Relaxed surfaces of Ni6SnSi (P4/mmm)

Miller indices refer to the conventional cell with roughly a = 3.6 Å, c = 7.1 Å. A slab's termination, or an adsorbate's site, needn't be the most stable one. Unless it was free, the lattice is the bulk crystal's, which may come from another functional.

A (112) slab (24 Ni, 4 Si and 4 Sn atoms), relaxed in RPBE:
32
Lattice="5.1892 0 0 0 8.9189 0 0 0 20.7865" pbc="T T F"
Sn 2.595 5.895 6.915
Ni 1.276 3.514 7.222
Ni 3.913 3.514 7.222
Si 0 1.417 7.347
Ni 2.595 1.415 7.289
Ni 0 5.966 7.28
Ni 1.286 8.256 7.385
Ni 3.903 8.256 7.385
Ni 1.308 2.012 9.296
Ni 3.881 2.012 9.296
Sn 0 4.37 9.34
Ni 2.595 4.423 9.277
Ni 1.315 6.71 9.373
Ni 3.875 6.71 9.373
Ni 0 8.814 9.404
Si 2.595 8.825 9.378
Ni 1.28 0.561 11.413
Ni 3.909 0.561 11.413
Sn 2.595 2.9 11.446
Si 0 7.364 11.408
Ni 2.595 7.376 11.383
Ni 0 2.848 11.51
Ni 1.287 5.258 11.491
Ni 3.903 5.258 11.491
Si 2.595 5.854 13.439
Ni 1.308 7.934 13.402
Ni 3.881 7.934 13.402
Ni 2.595 1.305 13.506
Ni 0 5.856 13.497
Ni 1.319 3.757 13.564
Ni 3.871 3.757 13.564
Sn 0 1.376 13.872

A (112) slab with CO added as an adsorbate (1 C, 24 Ni, 1 O, 4 Si and 4 Sn atoms), relaxed in RPBE with the first 16 atoms held:
34
Lattice="5.1892 0 0 0 8.9189 0 0 0 20.7865" pbc="T T F"
Sn 2.595 5.895 5.665
Ni 2.595 1.415 6.039
Ni 1.276 3.514 5.972
Ni 3.913 3.514 5.972
Ni 0 5.966 6.03
Si 0 1.417 6.097
Ni 1.286 8.256 6.135
Ni 3.903 8.256 6.135
Ni 1.308 2.012 8.046
Ni 3.881 2.012 8.046
Ni 2.595 4.423 8.027
Sn 0 4.37 8.09
Ni 1.315 6.71 8.123
Ni 3.875 6.71 8.123
Si 2.595 8.825 8.128
Ni 0 8.814 8.154
Si 0 7.367 10.137
Ni 2.595 7.375 10.126
Ni 1.297 0.573 10.169
Ni 3.892 0.573 10.169
Sn 2.594 2.908 10.187
Ni 0 2.86 10.281
Ni 1.287 5.245 10.252
Ni 3.902 5.244 10.252
Ni 1.314 7.912 12.147
Ni 3.876 7.913 12.147
Si 2.595 5.877 12.157
Ni 0 5.834 12.257
Ni 2.595 1.418 12.386
Ni 1.341 3.722 12.414
Ni 3.848 3.722 12.414
Sn 0 1.268 12.521
C 2.594 2.931 13.701
O 2.594 2.92 14.893

A (112) slab with CO added as an adsorbate (1 C, 24 Ni, 1 O, 4 Si and 4 Sn atoms), relaxed in RPBE with the first 16 atoms held:
34
Lattice="5.1892 0 0 0 8.9189 0 0 0 20.7865" pbc="T T F"
Sn 2.595 5.895 5.665
Ni 2.595 1.415 6.039
Ni 1.276 3.514 5.972
Ni 3.913 3.514 5.972
Ni 0 5.966 6.03
Si 0 1.417 6.097
Ni 1.286 8.256 6.135
Ni 3.903 8.256 6.135
Ni 1.308 2.012 8.046
Ni 3.881 2.012 8.046
Ni 2.595 4.423 8.027
Sn 0 4.37 8.09
Ni 1.315 6.71 8.123
Ni 3.875 6.71 8.123
Si 2.595 8.825 8.128
Ni 0 8.814 8.154
Ni 1.276 0.546 10.181
Ni 3.914 0.546 10.181
Ni 0 2.858 10.24
Sn 2.595 2.895 10.177
Ni 1.275 5.26 10.229
Ni 3.914 5.26 10.229
Si 0 7.366 10.154
Ni 2.595 7.37 10.179
Si 2.595 5.841 12.124
Ni 2.595 1.318 12.255
Ni 1.326 3.773 12.291
Ni 3.863 3.773 12.291
Ni 0 5.876 12.315
Ni 1.286 7.95 12.26
Ni 3.903 7.951 12.26
Sn 0 1.469 12.594
C 0 7.288 13.631
O 0 7.331 14.82
